Relaxed structures: Im-3m Li(110) on Pm-3m NdB6(111)

10 cells of Li(110) on 3 of NdB6(111), with [1-13] along [10-1]; the film is strained by +2.8% and +0.7% in the plane and −1.6% along its normal. The learned potential PET-MAD placed the film on the substrate, for up to three pairs of terminations. DFT then relaxed up to 6 Å on each side of the interface, with the rest of the substrate held and the rest of the film rigid, and the same atoms of each slab alone.

The interface (B90Li50Nd15), relaxed in r2SCAN+rVV10:
155
Lattice="5.8326 0 0 -2.9163 15.1534 0 0 0 35.84" pbc="T T F"
B 0.806 0.465 6.961
B 5.028 0.463 6.967
B 2.919 4.123 6.963
B 2.112 5.514 6.967
B 3.723 5.516 6.961
B 0.003 9.175 6.963
B -0.804 10.566 6.967
B 0.806 10.567 6.961
B 2.919 14.226 6.963
Nd -0.007 3.367 7.377
Nd 2.909 8.418 7.377
Nd -0.007 13.469 7.377
B 2.059 1.19 7.706
B 3.775 1.189 7.707
B 2.917 2.673 7.702
B -0.858 6.241 7.706
B 0.859 6.24 7.707
B 0 7.724 7.702
B -2.057 11.292 7.707
B 2.059 11.292 7.706
B 2.917 12.775 7.702
B 2.916 0.687 9.188
B 2.05 2.186 9.185
B 3.78 2.185 9.187
B -0.001 5.738 9.188
B -0.867 7.237 9.185
B 0.864 7.236 9.187
B 2.916 10.789 9.188
B -2.053 12.287 9.187
B 2.05 12.288 9.185
Nd 2.919 5.046 9.741
Nd 0.002 10.098 9.741
Nd -2.914 15.149 9.741
B 0.876 2.863 10.164
B 4.954 2.863 10.166
B -0.003 4.383 10.167
B 2.037 7.915 10.166
B 3.792 7.914 10.164
B 2.913 9.434 10.167
B -0.879 12.966 10.166
B 0.876 12.966 10.164
B -0.003 14.485 10.167
B 0.001 2.361 11.608
B 0.872 3.872 11.607
B 4.959 3.873 11.608
B 2.917 7.412 11.608
B 2.043 8.924 11.608
B 3.789 8.923 11.607
B 0.001 12.463 11.608
B -0.874 13.975 11.608
B 0.872 13.974 11.607
Nd 2.916 1.684 12.127
Nd 0 6.735 12.127
Nd 2.916 11.786 12.127
B -0.003 1.011 12.563
B 2.04 4.547 12.569
B 3.79 4.546 12.569
B 2.914 6.063 12.571
B -0.875 9.599 12.57
B 0.876 9.598 12.57
B 0 11.115 12.57
B -2.043 14.648 12.564
B 2.04 14.648 12.564
B 0.874 0.506 13.988
B 4.952 0.504 13.99
B 2.916 4.033 13.997
B 2.038 5.554 14.001
B 3.793 5.554 13.998
B 0.003 9.086 13.999
B -0.874 10.61 13.999
B 0.882 10.61 13.997
B 2.917 14.138 13.991
Nd 0.008 3.356 14.582
Nd 2.932 8.409 14.586
Nd 0 13.458 14.648
B 2.035 1.174 14.953
B 3.787 1.168 14.96
B 2.91 2.684 14.952
B -0.879 6.23 14.961
B 0.877 6.223 14.972
B -0.007 7.738 14.958
B -2.033 11.283 14.968
B 2.045 11.289 14.961
B 2.922 12.801 14.961
B 2.905 0.644 16.401
B 2.025 2.187 16.397
B 3.789 2.18 16.402
B -0.003 5.71 16.41
B -0.889 7.242 16.41
B 0.878 7.237 16.411
B 2.922 10.775 16.406
B -2.02 12.301 16.409
B 2.029 12.307 16.407
Nd 5.827 0.017 16.681
Nd 2.97 5.012 16.732
Nd 0.061 10.063 16.713
B 0.839 2.868 17.343
B 4.996 2.878 17.283
B -0.014 4.306 17.27
B 2.086 7.954 17.263
B 2.912 9.374 17.274
B 3.758 7.929 17.357
B -0.836 12.972 17.368
B 0.856 12.984 17.381
B -0.012 14.437 17.358
Li 2.804 1.74 18.435
Li 2.904 11.853 18.431
Li -0.177 6.807 18.495
Li 2.618 7.093 19.342
Li -0.205 1.954 19.387
Li 1.03 4.246 19.36
Li 3.967 9.322 19.381
Li 0.04 11.893 19.428
Li -1.435 14.278 19.419
Li 1.297 14.327 19.396
Li 3.838 4.497 20.946
Li 3.051 1.462 21.424
Li 1.545 9.252 21.404
Li 2.444 12.283 21.442
Li 1.238 6.077 21.717
Li -1.392 7.482 21.714
Li 5.777 0.116 21.759
Li -1.021 10.662 21.836
Li 0.575 3.081 21.992
Li -0.27 13.612 21.992
Li 1.59 0.778 24.158
Li 4.798 2.294 24.158
Li 2.173 3.809 24.158
Li -0.452 5.324 24.158
Li 2.756 6.84 24.158
Li 0.132 8.355 24.158
Li 3.34 9.87 24.158
Li 0.715 11.386 24.158
Li -1.91 12.901 24.158
Li 1.298 14.416 24.158
Li 5.824 0.011 26.547
Li 3.199 1.526 26.547
Li 0.574 3.041 26.547
Li 3.782 4.557 26.547
Li 1.158 6.072 26.547
Li 4.365 7.587 26.547
Li 1.741 9.103 26.547
Li -0.884 10.618 26.547
Li 2.324 12.133 26.547
Li -0.3 13.649 26.547
Li 1.591 0.774 28.886
Li 4.799 2.289 28.886
Li 2.174 3.805 28.886
Li -0.451 5.32 28.886
Li 2.757 6.835 28.886
Li 0.132 8.351 28.886
Li 3.34 9.866 28.886
Li 0.716 11.381 28.886
Li -1.909 12.897 28.886
Li 1.299 14.412 28.886

The strained slab of Im-3m Li(110) alone (Li50), relaxed in r2SCAN+rVV10:
50
Lattice="5.8326 0 0 -2.9163 15.1534 0 0 0 23.04" pbc="T T F"
Li 1.596 0.772 6.795
Li 4.804 2.287 6.795
Li 2.18 3.803 6.795
Li -0.445 5.318 6.795
Li 2.763 6.833 6.795
Li 0.138 8.348 6.795
Li 3.346 9.864 6.795
Li 0.721 11.379 6.795
Li -1.903 12.895 6.795
Li 1.305 14.41 6.795
Li 5.828 0.011 9.132
Li 3.204 1.526 9.132
Li 0.579 3.041 9.132
Li 3.787 4.557 9.132
Li 1.162 6.072 9.132
Li 4.37 7.587 9.132
Li 1.746 9.103 9.132
Li -0.879 10.618 9.132
Li 2.329 12.133 9.132
Li -0.296 13.649 9.132
Li 1.596 0.775 11.517
Li 4.804 2.29 11.517
Li 2.18 3.806 11.517
Li -0.445 5.321 11.517
Li 2.763 6.836 11.517
Li 0.138 8.352 11.517
Li 3.346 9.867 11.517
Li 0.721 11.382 11.517
Li -1.903 12.898 11.517
Li 1.305 14.413 11.517
Li 5.83 0.007 13.906
Li 3.205 1.523 13.906
Li 0.581 3.038 13.906
Li 3.789 4.553 13.906
Li 1.164 6.069 13.906
Li 4.372 7.584 13.906
Li 1.747 9.099 13.906
Li -0.877 10.615 13.906
Li 2.331 12.13 13.906
Li -0.294 13.645 13.906
Li 1.597 0.771 16.245
Li 4.805 2.286 16.245
Li 2.18 3.801 16.245
Li -0.444 5.317 16.245
Li 2.764 6.832 16.245
Li 0.139 8.347 16.245
Li 3.347 9.863 16.245
Li 0.722 11.378 16.245
Li -1.903 12.893 16.245
Li 1.305 14.409 16.245
